Relaxed structures: Ca3W2N6

In Ca3W2N6, every Ca atom was replaced by Mg, Sr, Cd or Ba. Each began in the structure of Ca3W2N6, and the atoms and the lattice relaxed within its symmetry.

Sr3W2N6 (I4/mmm), relaxed in PBEsol (VASP):
{"group": "I4/mmm", "cell": {"a": 3.937, "c": 20.806}, "sites": [["N", "4e", 0, 0, 0.3085], ["N", "8g", 0, 0.5, 0.0857], ["Sr", "2a", 0, 0, 0], ["Sr", "4e", 0, 0, 0.1828], ["W", "4e", 0, 0, 0.3961]]}

Cd3W2N6 (I4/mmm), unstable to distortion according to a learned potential, relaxed in PBEsol (VASP):
{"group": "I4/mmm", "cell": {"a": 3.899, "c": 18.935}, "sites": [["Cd", "2a", 0, 0, 0], ["Cd", "4e", 0, 0, 0.1804], ["N", "4e", 0, 0, 0.2939], ["N", "8g", 0, 0.5, 0.0864], ["W", "4e", 0, 0, 0.3882]]}

Sr3W2N6 (I4/mmm), held on the lattice of Ca3W2N6, relaxed in r2SCAN (VASP):
{"group": "I4/mmm", "cell": {"a": 3.893, "c": 19.731}, "sites": [["N", "4e", 0, 0, 0.3067], ["N", "8g", 0, 0.5, 0.0839], ["Sr", "2a", 0, 0, 0], ["Sr", "4e", 0, 0, 0.1825], ["W", "4e", 0, 0, 0.3979]]}

Sr3W2N6 (I4/mmm), held on the lattice of Ca3W2N6, relaxed in PBEsol (VASP):
{"group": "I4/mmm", "cell": {"a": 3.879, "c": 19.556}, "sites": [["N", "4e", 0, 0, 0.3063], ["N", "8g", 0, 0.5, 0.0834], ["Sr", "2a", 0, 0, 0], ["Sr", "4e", 0, 0, 0.1822], ["W", "4e", 0, 0, 0.3985]]}
